Relaxed surfaces of NbHf5C6 (P-3m1)

Miller indices refer to the conventional cell with roughly a = 3.3 Å, c = 16.0 Å. A slab's termination, or an adsorbate's site, needn't be the most stable one. Unless it was free, the lattice is the bulk crystal's, which may come from another functional.

A (10-14) slab (30 C, 25 Hf and 5 Nb atoms), relaxed in r2SCAN:
60
Lattice="3.2609 0 0 0 19.5697 0 0 0 24.2961" pbc="T T F"
C 0 3.209 7.514
C 0 6.51 7.493
C 0 9.807 7.495
C 0 13.099 7.529
Hf 1.63 1.578 7.622
Hf 1.63 4.862 7.583
Hf 1.63 8.156 7.571
Hf 1.63 11.45 7.592
C 0 16.367 7.624
C 0 19.472 7.584
Hf 1.63 14.72 7.662
Nb 1.63 17.918 7.783
C 1.63 1.594 9.831
C 1.63 4.875 9.804
Hf 0 6.521 9.831
C 1.63 8.163 9.79
Hf 0 9.8 9.827
C 1.63 11.451 9.803
C 1.63 17.893 9.843
Hf 0 3.253 9.86
Hf 0 13.075 9.875
C 1.63 14.726 9.855
Nb 0 16.269 9.946
Hf 0 19.566 9.917
Hf 1.63 4.894 12.148
C 0 6.531 12.135
Hf 1.63 8.158 12.116
C 0 9.807 12.117
Hf 1.63 11.441 12.126
C 0 13.08 12.149
Nb 1.63 14.679 12.148
C 0 16.278 12.147
Hf 1.63 1.631 12.18
C 0 3.258 12.161
Hf 1.63 17.918 12.17
C 0 19.552 12.18
Hf 0 6.536 14.436
Hf 0 9.793 14.38
Nb 0 13.09 14.35
C 1.63 14.633 14.441
Hf 0 16.283 14.421
C 1.63 1.626 14.506
Hf 0 3.268 14.465
C 1.63 4.914 14.492
C 1.63 8.195 14.465
C 1.63 11.466 14.453
C 1.63 17.907 14.494
Hf 0 19.559 14.469
Nb 1.63 11.441 16.513
Hf 1.63 14.639 16.634
Hf 1.63 1.633 16.725
Hf 1.63 4.927 16.713
Hf 1.63 8.211 16.674
C 0 9.887 16.713
C 0 12.992 16.672
Hf 1.63 17.909 16.704
C 0 3.279 16.803
C 0 6.58 16.782
C 0 16.26 16.767
C 0 19.552 16.801

A (10-14) slab (24 C, 20 Hf and 4 Nb atoms), relaxed in RPBE:
48
Lattice="3.286 0 0 0 19.7169 0 0 0 22.0496" pbc="T T F"
C 0 3.231 7.517
C 0 6.553 7.49
C 0 9.873 7.474
C 0 13.195 7.485
Hf 1.643 1.584 7.637
Hf 1.643 4.894 7.603
Hf 1.643 8.212 7.576
Hf 1.643 11.537 7.571
Hf 1.643 14.839 7.64
C 0 16.498 7.591
C 0 19.618 7.579
Nb 1.643 18.051 7.788
C 1.643 8.224 9.826
Hf 0 9.87 9.834
C 1.643 11.535 9.809
C 1.643 1.605 9.876
Hf 0 3.271 9.895
C 1.643 4.912 9.852
Hf 0 6.569 9.864
Hf 0 13.182 9.86
C 1.643 14.837 9.853
Nb 0 16.398 9.941
C 1.643 18.029 9.869
Hf 0 19.701 9.94
Hf 1.643 11.518 12.11
Nb 1.643 14.821 12.109
Hf 1.643 1.632 12.216
C 0 3.278 12.224
Hf 1.643 4.933 12.185
C 0 6.59 12.198
Hf 1.643 8.231 12.155
C 0 9.898 12.174
C 0 13.19 12.181
C 0 16.382 12.196
Hf 1.643 18.037 12.19
C 0 19.684 12.24
Nb 0 13.169 14.262
Hf 0 6.609 14.446
Hf 0 9.919 14.412
Hf 0 16.38 14.41
Hf 0 3.29 14.473
C 1.643 8.271 14.533
C 1.643 11.601 14.47
C 1.643 14.722 14.458
Hf 0 19.682 14.478
C 1.643 1.629 14.576
C 1.643 4.949 14.559
C 1.643 18.024 14.564

A (10-14) slab with H added as an adsorbate (48 C, 1 H, 40 Hf and 8 Nb atoms), relaxed in RPBE with the first 48 atoms held:
97
Lattice="6.572 0 0 0 19.7169 0 0 0 22.0496" pbc="T T F"
C 0 6.553 6.24
C 3.286 6.553 6.24
C 0 9.873 6.224
C 3.286 9.873 6.224
C 0 13.195 6.235
C 3.286 13.195 6.235
C 0 3.231 6.267
C 3.286 3.231 6.267
Hf 1.643 8.212 6.326
Hf 4.929 8.212 6.326
Hf 1.643 11.537 6.321
Hf 4.929 11.537 6.321
C 0 16.498 6.341
C 3.286 16.498 6.341
C 0 19.618 6.329
C 3.286 19.618 6.329
Hf 1.643 1.584 6.387
Hf 4.929 1.584 6.387
Hf 1.643 4.894 6.353
Hf 4.929 4.894 6.353
Hf 1.643 14.839 6.39
Hf 4.929 14.839 6.39
Nb 1.643 18.051 6.538
Nb 4.929 18.051 6.538
C 1.643 1.605 8.626
C 4.929 1.605 8.626
Hf 0 3.271 8.645
Hf 3.286 3.271 8.645
C 1.643 4.912 8.602
C 4.929 4.912 8.602
Hf 0 6.569 8.614
Hf 3.286 6.569 8.614
C 1.643 8.224 8.576
C 4.929 8.224 8.576
Hf 0 9.87 8.584
Hf 3.286 9.87 8.584
C 1.643 11.535 8.559
C 4.929 11.535 8.559
Hf 0 13.182 8.61
Hf 3.286 13.182 8.61
C 1.643 14.837 8.603
C 4.929 14.837 8.603
C 1.643 18.029 8.619
C 4.929 18.029 8.619
Nb 0 16.398 8.691
Nb 3.286 16.398 8.691
Hf 0 19.701 8.69
Hf 3.286 19.701 8.69
Hf 1.643 4.95 10.921
Hf 4.929 4.943 10.931
C 0 6.593 10.947
C 3.286 6.593 10.947
Hf 1.643 8.235 10.901
Hf 4.929 8.235 10.901
C 0 9.898 10.923
C 3.286 9.898 10.923
Hf 1.643 11.514 10.858
Hf 4.929 11.515 10.858
C 0 13.187 10.932
C 3.286 13.187 10.932
Nb 1.643 14.818 10.857
Nb 4.929 14.823 10.858
C 3.287 16.373 10.945
C 6.571 16.373 10.945
Hf 1.643 18.017 10.924
Hf 4.929 18.025 10.936
Hf 1.643 1.634 10.963
Hf 4.929 1.631 10.972
C 3.29 3.276 10.986
C 6.568 3.276 10.986
C 3.289 19.684 11.002
C 6.569 19.684 11.002
Nb 0 13.158 13.012
Nb 3.286 13.158 13.012
Hf 0.029 3.333 13.207
Hf 3.257 3.333 13.207
Hf 3.287 6.622 13.192
Hf 6.571 6.622 13.192
Hf -0.001 9.918 13.161
Hf 3.287 9.918 13.161
C 1.643 11.603 13.219
C 4.929 11.602 13.219
C 1.643 14.719 13.204
C 4.929 14.715 13.203
Hf 3.287 16.36 13.157
Hf 6.571 16.36 13.157
Hf 0.031 19.638 13.21
Hf 3.255 19.638 13.21
C 1.643 1.626 13.325
C 1.643 4.957 13.311
C 4.929 4.96 13.311
C 1.643 8.277 13.285
C 4.929 8.278 13.286
C 1.643 18.014 13.309
C 4.929 18.011 13.311
C 4.929 1.629 13.378
H 4.929 1.588 14.504
